Relaxed structures from a DFT study of these cases:
- an O vacancy with added N near the interface of amorphous HfO2 on amorphous InGa3Zn2O8
- an O vacancy near the interface of amorphous HfO2 on amorphous InGa3Zn2O8

They can include metastable forms and reference structures, such as a clean host or a free molecule. Learned potentials proposed many of the starting structures, and made any amorphous part.

A periodic cell (Ga30Hf40In10NO159Zn20, charge +4, net moment 1 μB), relaxed in r2SCAN:
260
Lattice="11 0 0 0 11 0 0 0 25.96" pbc="T T T"
Ga 1.183 4.791 0.015
O 5.978 8.781 0.392
O 0.707 1.318 0.461
Ga 1.68 9.33 0.481
O 4.338 0.088 0.665
O 7.893 0.271 0.661
O 0.251 8.132 0.742
Zn 4.136 2.357 0.784
O 4.4 5.762 0.808
O 9.756 6.033 0.921
O 3.275 8.43 0.897
Zn 6.068 0.88 1.331
In 9.955 2.523 1.319
O 1.631 5.608 1.531
O 7.07 5.769 1.665
In 9.946 9.799 1.814
Zn 6.849 7.724 1.861
Ga 4.458 9.577 2.004
O 1.119 10.293 1.967
O 5.849 2.644 2.102
Zn 5.532 4.612 2.083
Ga 0.299 6.76 2.102
Ga 1.353 1.216 2.249
O 3.116 1.864 2.318
O 8.579 8.335 2.372
O 9.698 0.776 2.452
O 0.644 3.014 2.541
O 8.657 3.568 2.518
Ga 8.75 5.412 2.531
In 3.247 6.616 2.552
O 5.096 7.886 2.877
O 5.794 10.8 2.929
O 1.514 7.743 3.126
O 10.457 5.731 3.431
Zn 7.285 2.683 3.522
O 4.189 4.872 3.526
O 3.36 9.936 3.484
Zn 2.97 3.289 3.594
Zn 4.042 0.703 3.773
Ga 1.467 9.531 3.768
Ga 0.282 4.152 3.965
O 10.375 9.563 4.042
O 1.213 0.665 4.124
O 8.033 6.076 4.188
In 10.099 0.785 4.519
In 8.954 7.978 4.455
Ga 6.749 10.547 4.469
Ga 5.308 7.824 4.737
O 7.985 0.924 4.84
O 1.91 4.417 4.807
O 6.966 8.794 4.842
O 3.378 7.007 4.901
O 10.293 2.978 5.017
O 3.609 1.994 5.125
O 6.553 3.48 5.078
Ga 3.561 5.225 5.354
Ga 7.147 5.141 5.481
O 5.711 6.287 5.693
O 1.636 9.368 5.658
O 5.798 0.26 5.905
In 1.877 1.119 6.069
Zn 5.001 2.858 6.168
Ga 2.739 8.08 6.244
O 9.704 7.838 6.397
O 4.572 8.65 6.441
O 10.765 0.293 6.545
Zn 10.943 9.283 6.631
Ga 7.438 1.133 6.695
Ga 10.456 3.357 6.794
O 4.059 4.453 6.946
Ga 4.777 10.358 7.126
O 7.897 5.175 7.192
O 1.041 2.562 7.337
O 10.513 5.085 7.347
O 3.083 0.031 7.428
Zn 5.688 7.151 7.408
O 9.036 2.288 7.5
O 6.268 2.295 7.562
Ga 9.126 6.563 7.586
O 8.268 10.736 7.703
O 2.039 7.364 7.76
Ga 9.876 0.613 8.178
O 7.409 7.609 8.213
Zn 0.932 5.82 8.309
In 7.693 3.606 8.628
O 0.415 9.782 8.619
O 5.781 10.434 8.652
Ga 7.479 9.392 8.811
Ga 4.212 4.631 8.87
O 4.577 6.612 8.914
Ga 2.201 10.3 8.902
Zn 1.776 2.602 9.029
Zn 5.462 1.546 9.192
O 3.808 2.798 9.195
O 10.209 6.882 9.189
Ga 2.874 7.345 9.479
O 2.396 5.417 9.625
O 3.484 9.144 9.557
O 6.046 4.588 9.656
O 1.974 0.728 9.99
O 9.9 1.005 9.995
O 7.168 2.032 10.048
Ga 10.744 8.659 9.969
O 8.974 9.325 10.062
In 6.358 6.633 10.194
O 8.872 4.152 10.399
O 6.464 8.817 10.456
O 1.354 7.819 10.603
Ga 4.917 9.883 10.562
Ga 9.579 5.856 10.659
O 4.887 0.709 10.823
O 1.191 3.102 10.774
Ga 8.313 0.94 10.993
Zn 0.467 0.425 11.107
In 3.3 1.988 11.239
O 8.185 6.864 11.193
Ga 1.871 4.769 11.446
Zn 7.196 3.511 11.487
Ga 8.011 8.82 11.637
O 3.602 4.032 11.687
O 10.983 5.287 11.687
O 0.066 9.585 11.848
O 5.066 6.734 11.864
In 10.258 3.156 12.018
O 7.766 10.67 12.198
O 4.606 9.467 12.348
O 8.314 2.132 12.468
Ga 4.759 5.094 12.542
Ga 1.13 8.037 12.486
O 10.957 1.294 12.777
O 2.128 6.32 12.831
O 2.812 0.92 12.94
O 6.315 4.223 12.972
Zn 5.713 8.092 13.13
O 1.311 3.714 13.306
O 7.602 8.249 13.336
O 10.601 7.378 13.405
Zn 10.367 10.433 13.442
Zn 3.454 10.21 13.603
O 9.729 4.187 13.855
Hf 0.277 5.497 13.879
O 2.127 8.634 14.033
Hf 7.423 0.84 14.066
Hf 1.526 1.917 14.09
O 4.36 5.254 14.398
Zn 8.96 7.448 14.49
O 5.724 2.07 14.682
Hf 3.2 6.916 14.694
O 8.94 10.707 14.721
O 4.938 7.975 14.903
Hf 5.848 4.053 15.019
O 0.585 10.892 15.031
O 6.127 10.643 15.209
O 8.434 2.164 15.341
O 1.712 5.634 15.367
O 2.985 2.393 15.492
O 3.342 10.551 15.508
O 10.144 5.939 15.649
O 0.311 2.326 15.7
O 7.426 5.079 15.655
Hf 9.232 4.066 15.871
Hf 9.945 0.902 16.076
Hf 4.601 1.005 16.067
O 7.987 7.923 16.078
Hf 1.601 9.502 16.113
Hf 6.186 8.889 16.352
O 2.715 7.674 16.586
O 0.038 8.146 16.645
O 5.471 4.035 17.039
Hf 1.846 3.022 17.134
O 0.015 4.144 17.137
Hf 0.764 6.249 17.054
O 5.523 7.218 17.517
O 10.196 10.437 17.457
O 5.967 1.257 17.557
Hf 9.182 8.582 17.609
O 8.508 4.348 17.829
Hf 6.861 5.637 17.765
O 7.543 9.785 17.766
O 3.529 1.901 17.871
O 9.551 1.897 17.869
O 4.979 9.748 17.867
O 2.216 10.069 17.883
O 2.251 4.84 18.018
Hf 3.724 8.115 18.409
O 1.074 1.774 18.528
O 8.267 6.955 18.618
Hf 5.312 2.867 18.759
O 10.838 5.795 18.896
Hf 10.107 3.697 18.951
O 1.702 7.538 18.999
Hf 6.435 10.947 19.103
Hf 10.12 0.464 19.211
Hf 2.706 0.504 19.262
O 6.191 4.771 19.478
O 10.172 8.519 19.46
O 3.896 6.463 19.645
O 6.954 2.147 19.77
Hf 1.837 5.636 19.908
O 4.665 0.94 19.977
O 8.38 10.822 20.039
O 3.304 9.423 20.103
O 0.817 10.811 20.141
Hf 9.518 6.671 20.221
O 0.802 3.901 20.346
O 4.184 3.451 20.369
O 9.888 2.117 20.458
O 9.036 4.673 20.508
Hf 1.041 8.817 20.507
O 6.165 9.635 20.713
O 2.383 1.557 21.132
Hf 4.787 5.315 21.113
Hf 7.641 3.352 21.215
O 0.387 6.834 21.286
Hf 0.6 2.291 21.527
O 8.234 7.589 21.514
Hf 8.093 9.608 21.648
O 2.686 5.642 21.748
O 10.282 9.514 21.846
Hf 4.221 1.96 21.901
Hf 4.464 9.039 21.855
O 5.252 7.12 22.033
O 6.711 4.967 22.058
O 2.308 8.482 22.174
O 6.242 2.197 22.446
O 4.406 10.934 22.536
O 4.263 3.945 22.816
O 8.686 2.822 22.91
Hf 1.613 6.808 23.049
Hf 7.101 6.768 23.038
O 0.366 0.899 23.235
O 0.588 3.393 23.194
O 6.745 8.879 23.172
O 8.575 10.617 23.398
O 9.042 5.943 23.578
Hf 10.591 10.112 23.681
O 3.205 1.626 23.953
Hf 9.768 4.167 23.993
O 0.248 8.198 23.956
O 4.239 8.871 24.081
Hf 7.009 2.194 24.264
O 3.095 6.344 24.446
Hf 4.199 4.54 24.636
O 0.398 5.764 24.581
O 5.8 5.986 24.588
Hf 3.982 10.823 24.558
O 6.174 0.341 24.731
Hf 1.341 1.978 24.68
Hf 7.424 9.595 24.921
O 7.892 7.523 24.998
O 1.931 10.381 24.956
O 8.094 3.775 25.173
Hf 9.93 7.27 25.23
O 5.406 3.017 25.3
O 2.567 3.611 25.532
Hf 4.522 7.456 25.498
O 9.474 9.493 25.493
O 10.816 3.495 25.636
Zn 7.321 5.407 25.779
N 8.433 1.193 25.952

A periodic cell (Ga30Hf40In10NO159Zn20, charge +3), relaxed in r2SCAN:
260
Lattice="11 0 0 0 11 0 0 0 25.96" pbc="T T T"
Ga 1.196 4.821 0.032
O 0.751 1.296 0.399
O 5.983 8.754 0.406
O 8.296 0.232 0.48
Ga 1.685 9.276 0.505
O 4.143 10.935 0.646
Zn 4.025 2.546 0.81
O 4.404 5.726 0.791
O 0.24 8.107 0.757
O 9.742 6.006 0.925
O 3.257 8.348 0.923
Zn 5.887 0.855 1.061
In 9.912 2.571 1.297
O 1.631 5.624 1.552
O 7.062 5.771 1.679
Zn 6.857 7.726 1.901
In 9.977 9.818 1.855
O 5.819 2.596 2.008
Ga 4.453 9.546 2.003
O 1.157 10.267 1.969
Zn 5.538 4.598 2.078
Ga 0.292 6.765 2.131
Ga 1.243 1.209 2.244
O 3.058 1.849 2.288
O 8.591 8.361 2.366
O 9.969 0.823 2.473
O 0.644 3.062 2.493
Ga 8.739 5.413 2.549
O 8.632 3.57 2.556
In 3.244 6.609 2.569
O 5.841 10.81 2.753
O 5.093 7.862 2.877
O 1.508 7.755 3.143
O 10.448 5.731 3.44
Zn 7.216 2.655 3.471
O 4.175 4.849 3.502
O 3.411 9.912 3.523
Zn 2.932 3.276 3.574
Zn 3.998 0.717 3.72
Ga 1.493 9.543 3.793
Ga 0.274 4.149 3.954
O 1.253 0.65 4.141
O 10.367 9.58 4.058
O 8.029 6.112 4.184
Ga 6.721 10.571 4.349
In 8.942 8.01 4.472
In 10.118 0.79 4.566
Ga 5.299 7.832 4.74
O 7.981 0.918 4.777
O 1.9 4.416 4.794
O 6.947 8.827 4.779
O 3.371 6.98 4.893
O 10.316 2.974 5.021
O 6.51 3.521 4.994
O 3.617 2.013 5.092
Ga 3.557 5.2 5.342
Ga 7.146 5.147 5.464
O 5.723 6.303 5.689
O 1.628 9.333 5.667
O 5.768 0.254 5.799
In 1.901 1.16 6.082
Zn 5.019 2.858 6.144
Ga 2.731 8.046 6.248
O 9.694 7.853 6.406
O 4.561 8.633 6.418
O 10.807 0.305 6.564
Ga 7.415 1.063 6.655
Zn 10.953 9.281 6.672
Ga 10.469 3.375 6.801
O 4.074 4.449 6.927
Ga 4.782 10.352 7.068
O 7.906 5.162 7.167
O 1.069 2.607 7.332
O 10.516 5.108 7.338
O 3.093 0.028 7.409
Zn 5.683 7.147 7.414
O 6.297 2.271 7.496
O 9.066 2.293 7.491
Ga 9.116 6.567 7.59
O 8.31 10.714 7.652
O 2.036 7.35 7.768
Ga 9.874 0.634 8.177
O 7.409 7.601 8.212
Zn 0.914 5.825 8.348
O 5.84 10.423 8.532
In 7.69 3.582 8.604
O 0.429 9.778 8.631
Ga 7.46 9.397 8.801
Ga 4.217 4.622 8.86
O 4.565 6.597 8.905
Ga 2.22 10.306 8.901
Zn 1.777 2.63 9.043
Zn 5.48 1.478 9.146
O 3.793 2.816 9.177
O 10.206 6.896 9.191
Ga 2.87 7.346 9.492
O 3.498 9.139 9.537
O 6.054 4.581 9.63
O 2.381 5.424 9.65
O 1.972 0.739 9.98
O 9.899 0.997 9.998
O 7.183 2.033 10.02
Ga 10.73 8.68 9.989
O 8.949 9.337 10.073
In 6.35 6.63 10.195
O 8.87 4.165 10.387
O 6.428 8.832 10.449
O 1.349 7.833 10.613
Ga 9.566 5.869 10.661
Ga 4.858 9.845 10.684
O 4.883 0.66 10.78
O 1.12 3.113 10.767
Ga 8.3 0.943 10.985
Zn 0.474 0.457 11.112
In 3.354 1.953 11.207
O 8.173 6.874 11.187
Zn 7.184 3.503 11.451
Ga 1.851 4.749 11.452
Ga 7.961 8.825 11.65
O 3.572 3.988 11.703
O 10.969 5.314 11.702
O 5.078 6.667 11.855
O 0.08 9.605 11.854
In 10.236 3.167 12.007
O 7.727 10.692 12.197
O 4.464 9.311 12.377
O 8.319 2.137 12.465
Ga 4.751 5.047 12.528
Ga 1.142 8.05 12.496
O 10.96 1.308 12.796
O 2.126 6.333 12.843
O 2.817 0.943 12.94
O 6.306 4.169 12.967
Zn 5.692 8.041 13.162
O 1.31 3.741 13.306
O 10.601 7.403 13.423
O 7.581 8.279 13.351
Zn 10.379 10.439 13.446
Zn 3.461 10.226 13.615
O 9.73 4.196 13.863
Hf 0.27 5.52 13.88
Hf 7.43 0.839 14.055
Hf 1.534 1.947 14.073
O 2.098 8.624 14.09
O 4.358 5.237 14.392
Zn 8.93 7.483 14.455
O 5.728 2.062 14.694
Hf 3.202 6.909 14.695
O 8.947 10.716 14.721
Hf 5.852 4.048 15.006
O 4.939 7.944 14.96
O 0.583 10.886 15.05
O 6.133 10.644 15.225
O 8.444 2.17 15.345
O 1.714 5.628 15.371
O 2.991 2.393 15.505
O 3.348 10.554 15.523
O 0.326 2.326 15.705
O 7.426 5.081 15.653
O 10.154 5.941 15.666
Hf 9.235 4.075 15.866
Hf 9.953 0.906 16.076
Hf 4.611 1.002 16.076
O 7.993 7.912 16.093
Hf 1.608 9.495 16.108
Hf 6.195 8.887 16.347
O 2.713 7.654 16.607
O 0.046 8.147 16.669
O 5.482 4.037 17.04
Hf 1.849 3.013 17.14
Hf 0.768 6.245 17.051
O 0.017 4.135 17.153
O 10.191 10.439 17.465
O 5.983 1.259 17.572
O 5.532 7.229 17.551
Hf 9.19 8.577 17.615
O 8.507 4.354 17.834
Hf 6.862 5.646 17.756
O 7.554 9.781 17.783
O 3.542 1.9 17.886
O 9.559 1.897 17.881
O 4.99 9.756 17.879
O 2.24 10.046 17.898
O 2.252 4.837 18.024
Hf 3.728 8.124 18.408
O 1.087 1.75 18.533
O 8.272 6.956 18.632
Hf 5.329 2.873 18.756
O 10.836 5.802 18.905
Hf 10.094 3.702 18.954
O 1.707 7.545 19.023
Hf 6.445 10.941 19.107
Hf 10.13 0.462 19.215
Hf 2.721 0.494 19.266
O 6.185 4.79 19.472
O 10.176 8.528 19.479
O 3.892 6.458 19.645
O 6.965 2.163 19.784
Hf 1.838 5.639 19.906
O 4.681 0.929 19.997
O 3.322 9.422 20.125
O 8.388 10.833 20.058
Hf 9.516 6.676 20.229
O 0.829 10.813 20.154
O 0.81 3.896 20.332
O 4.206 3.441 20.372
O 9.892 2.117 20.471
O 9.033 4.674 20.526
Hf 1.046 8.819 20.514
O 6.18 9.648 20.739
O 2.404 1.55 21.145
Hf 4.793 5.313 21.095
Hf 7.65 3.338 21.247
O 0.386 6.839 21.294
Hf 0.615 2.291 21.514
O 8.246 7.62 21.53
O 2.689 5.641 21.75
Hf 8.111 9.643 21.683
Hf 4.253 1.941 21.908
Hf 4.486 9.047 21.865
O 10.281 9.551 21.869
O 5.268 7.126 22.021
O 6.713 4.965 22.064
O 2.307 8.492 22.192
O 6.269 2.147 22.479
O 4.426 10.929 22.593
O 4.269 3.925 22.8
O 8.688 2.838 22.951
Hf 1.611 6.812 23.047
Hf 7.104 6.778 23.028
O 0.369 0.923 23.244
O 0.571 3.437 23.159
O 6.749 8.903 23.197
O 8.576 10.646 23.458
O 9.043 5.951 23.572
Hf 10.625 10.113 23.71
O 0.207 8.171 23.931
O 3.166 1.611 23.981
Hf 9.776 4.188 23.999
O 4.247 8.848 24.093
Hf 7.023 2.226 24.329
O 3.091 6.348 24.445
Hf 4.215 4.565 24.603
O 0.407 5.775 24.594
O 5.802 5.995 24.572
Hf 3.829 10.772 24.581
Hf 1.313 2.054 24.665
O 1.838 10.226 24.893
O 6.19 0.387 24.997
O 7.887 7.503 25.015
Hf 7.423 9.582 24.959
O 8.096 3.809 25.213
Hf 9.929 7.263 25.242
O 5.389 3.047 25.293
Hf 4.528 7.443 25.515
O 9.486 9.451 25.495
O 10.851 3.517 25.625
O 2.592 3.642 25.551
Zn 7.336 5.469 25.785
N 8.513 1.341 25.948

A periodic cell (Ga30Hf40In10NO159Zn20, charge +3, net moment 2 μB), relaxed in r2SCAN:
260
Lattice="11 0 0 0 11 0 0 0 25.96" pbc="T T T"
Ga 1.188 4.794 0.012
O 5.986 8.776 0.387
O 0.717 1.323 0.463
Ga 1.68 9.329 0.484
O 4.326 0.078 0.662
O 7.907 0.272 0.663
O 0.251 8.133 0.739
Zn 4.14 2.374 0.793
O 4.404 5.763 0.808
O 9.756 6.032 0.917
O 3.276 8.431 0.898
Zn 6.062 0.874 1.304
In 9.963 2.528 1.322
O 1.633 5.616 1.525
O 7.071 5.773 1.665
In 9.947 9.805 1.82
Zn 6.849 7.729 1.871
Ga 4.452 9.583 2.01
O 1.121 10.295 1.967
O 5.857 2.641 2.08
Zn 5.54 4.612 2.093
Ga 0.299 6.763 2.1
Ga 1.358 1.218 2.256
O 3.123 1.863 2.32
O 8.584 8.335 2.367
O 9.709 0.785 2.457
O 0.65 3.019 2.541
O 8.657 3.572 2.511
Ga 8.751 5.417 2.532
In 3.247 6.618 2.558
O 5.094 7.892 2.877
O 5.797 10.801 2.909
O 1.513 7.75 3.118
O 10.461 5.73 3.425
Zn 7.291 2.677 3.517
O 4.186 4.875 3.517
O 3.358 9.941 3.49
Zn 2.974 3.288 3.597
Zn 4.049 0.703 3.795
Ga 1.463 9.535 3.776
Ga 0.284 4.155 3.969
O 10.373 9.571 4.032
O 1.219 0.669 4.128
O 8.038 6.088 4.182
In 10.104 0.792 4.532
In 8.957 7.987 4.46
Ga 6.752 10.555 4.452
Ga 5.305 7.836 4.74
O 7.986 0.929 4.835
O 1.913 4.426 4.798
O 6.97 8.802 4.824
O 3.373 7.005 4.893
O 10.292 2.988 5.02
O 6.524 3.516 5.026
O 3.607 2.009 5.124
Ga 3.566 5.228 5.351
Ga 7.147 5.151 5.476
O 5.718 6.304 5.691
O 1.622 9.348 5.655
O 5.777 0.264 5.865
In 1.878 1.141 6.081
Zn 5.014 2.865 6.167
Ga 2.734 8.072 6.247
O 9.705 7.845 6.397
O 4.566 8.649 6.422
O 10.786 0.301 6.546
Ga 7.435 1.103 6.704
Zn 10.948 9.284 6.663
Ga 10.454 3.372 6.803
O 4.069 4.463 6.933
Ga 4.779 10.356 7.113
O 7.903 5.173 7.18
O 1.045 2.588 7.334
O 10.513 5.104 7.346
O 3.078 0.022 7.414
Zn 5.689 7.158 7.416
O 6.289 2.296 7.527
O 9.054 2.289 7.504
Ga 9.116 6.576 7.594
O 8.302 10.722 7.685
O 2.033 7.368 7.764
Ga 9.887 0.62 8.185
O 7.413 7.611 8.215
Zn 0.915 5.836 8.341
In 7.688 3.6 8.623
O 0.41 9.796 8.629
O 5.826 10.423 8.584
Ga 7.46 9.4 8.82
Ga 4.212 4.635 8.866
O 4.566 6.611 8.904
Ga 2.207 10.31 8.908
Zn 1.773 2.637 9.038
Zn 5.475 1.504 9.171
O 3.783 2.828 9.178
O 10.205 6.903 9.192
Ga 2.87 7.357 9.489
O 3.493 9.15 9.536
O 6.045 4.591 9.64
O 2.382 5.436 9.646
O 1.964 0.747 9.98
O 9.902 1.003 10.004
O 7.186 2.044 10.035
Ga 10.727 8.686 9.992
O 8.95 9.339 10.087
In 6.346 6.635 10.205
O 8.87 4.172 10.396
O 6.431 8.828 10.463
O 1.347 7.842 10.609
Ga 9.566 5.876 10.663
Ga 4.866 9.863 10.67
O 4.877 0.68 10.798
O 1.124 3.122 10.766
Ga 8.304 0.947 10.989
Zn 0.474 0.46 11.12
In 3.339 1.964 11.21
O 8.172 6.876 11.192
Zn 7.189 3.504 11.469
Ga 1.851 4.76 11.451
O 3.57 3.996 11.704
O 10.97 5.319 11.7
Ga 7.962 8.826 11.66
O 5.07 6.67 11.861
O 0.08 9.608 11.856
In 10.239 3.171 12.008
O 7.725 10.695 12.198
O 4.463 9.32 12.362
O 8.322 2.138 12.472
Ga 4.752 5.049 12.534
Ga 1.141 8.052 12.494
O 10.953 1.311 12.797
O 2.123 6.334 12.839
O 2.803 0.94 12.934
O 6.308 4.177 12.977
Zn 5.684 8.053 13.156
O 1.304 3.742 13.305
O 10.599 7.405 13.419
O 7.574 8.28 13.358
Zn 10.372 10.439 13.446
Zn 3.458 10.227 13.604
O 9.725 4.201 13.861
Hf 0.266 5.521 13.88
Hf 7.426 0.841 14.054
Hf 1.529 1.947 14.072
O 2.097 8.623 14.084
O 4.353 5.234 14.396
Zn 8.928 7.478 14.453
O 5.724 2.063 14.692
Hf 3.2 6.909 14.692
O 8.941 10.716 14.72
Hf 5.847 4.048 15.014
O 4.934 7.944 14.955
O 0.578 10.885 15.045
O 6.128 10.643 15.219
O 8.441 2.172 15.344
O 1.712 5.628 15.369
O 2.991 2.396 15.495
O 3.342 10.554 15.511
O 0.323 2.324 15.703
O 7.421 5.08 15.663
O 10.151 5.943 15.664
Hf 9.232 4.075 15.866
Hf 9.949 0.906 16.072
Hf 4.605 0.999 16.068
O 7.991 7.911 16.087
Hf 1.604 9.495 16.1
Hf 6.193 8.883 16.34
O 2.712 7.653 16.603
O 0.045 8.147 16.663
O 5.475 4.037 17.048
Hf 0.769 6.248 17.05
Hf 1.849 3.015 17.131
O 0.018 4.137 17.143
O 5.534 7.222 17.549
O 10.184 10.438 17.46
O 5.974 1.258 17.564
Hf 9.186 8.576 17.608
O 8.511 4.349 17.837
Hf 6.862 5.637 17.764
O 7.547 9.779 17.774
O 3.533 1.897 17.876
O 9.556 1.897 17.875
O 4.983 9.752 17.866
O 2.23 10.053 17.887
O 2.255 4.832 18.024
Hf 3.729 8.117 18.404
O 1.08 1.761 18.529
O 8.273 6.951 18.625
Hf 5.316 2.865 18.758
Hf 10.107 3.696 18.948
O 10.845 5.794 18.902
O 1.708 7.537 19.016
Hf 6.437 10.939 19.096
Hf 10.124 0.461 19.209
Hf 2.709 0.494 19.256
O 6.199 4.768 19.487
O 10.175 8.52 19.468
O 3.898 6.457 19.647
O 6.957 2.15 19.775
Hf 1.843 5.632 19.905
O 4.668 0.937 19.982
O 8.382 10.824 20.043
O 3.313 9.421 20.111
O 0.821 10.807 20.145
Hf 9.523 6.67 20.221
O 0.807 3.898 20.35
O 4.186 3.45 20.369
O 9.891 2.114 20.461
O 9.042 4.672 20.517
Hf 1.045 8.814 20.508
O 6.169 9.632 20.715
O 2.386 1.551 21.136
Hf 4.79 5.314 21.11
Hf 7.643 3.355 21.214
O 0.387 6.835 21.295
Hf 0.603 2.289 21.524
O 8.238 7.591 21.518
Hf 8.097 9.611 21.649
O 2.688 5.641 21.75
Hf 4.224 1.955 21.895
Hf 4.47 9.039 21.855
O 10.281 9.517 21.852
O 5.255 7.12 22.034
O 6.713 4.968 22.064
O 2.312 8.484 22.18
O 6.245 2.195 22.45
O 4.414 10.933 22.541
O 4.264 3.942 22.814
O 8.688 2.822 22.912
Hf 1.616 6.809 23.047
Hf 7.104 6.769 23.037
O 0.366 0.901 23.24
O 0.59 3.393 23.194
O 6.746 8.882 23.173
O 8.573 10.624 23.4
O 9.045 5.941 23.578
Hf 10.592 10.113 23.685
O 3.204 1.623 23.954
Hf 9.771 4.166 23.991
O 0.249 8.199 23.956
O 4.24 8.87 24.084
Hf 7.013 2.195 24.266
O 3.098 6.345 24.447
Hf 4.204 4.543 24.632
O 0.401 5.764 24.579
O 5.804 5.987 24.588
Hf 3.976 10.819 24.561
O 6.175 0.345 24.749
Hf 1.343 1.981 24.68
Hf 7.426 9.595 24.922
O 7.897 7.523 24.994
O 1.925 10.376 24.953
O 8.096 3.777 25.172
Hf 9.932 7.27 25.229
O 5.408 3.02 25.294
O 2.572 3.614 25.532
Hf 4.526 7.455 25.503
O 9.475 9.493 25.491
O 10.82 3.497 25.635
Zn 7.324 5.409 25.781
N 8.443 1.195 25.952
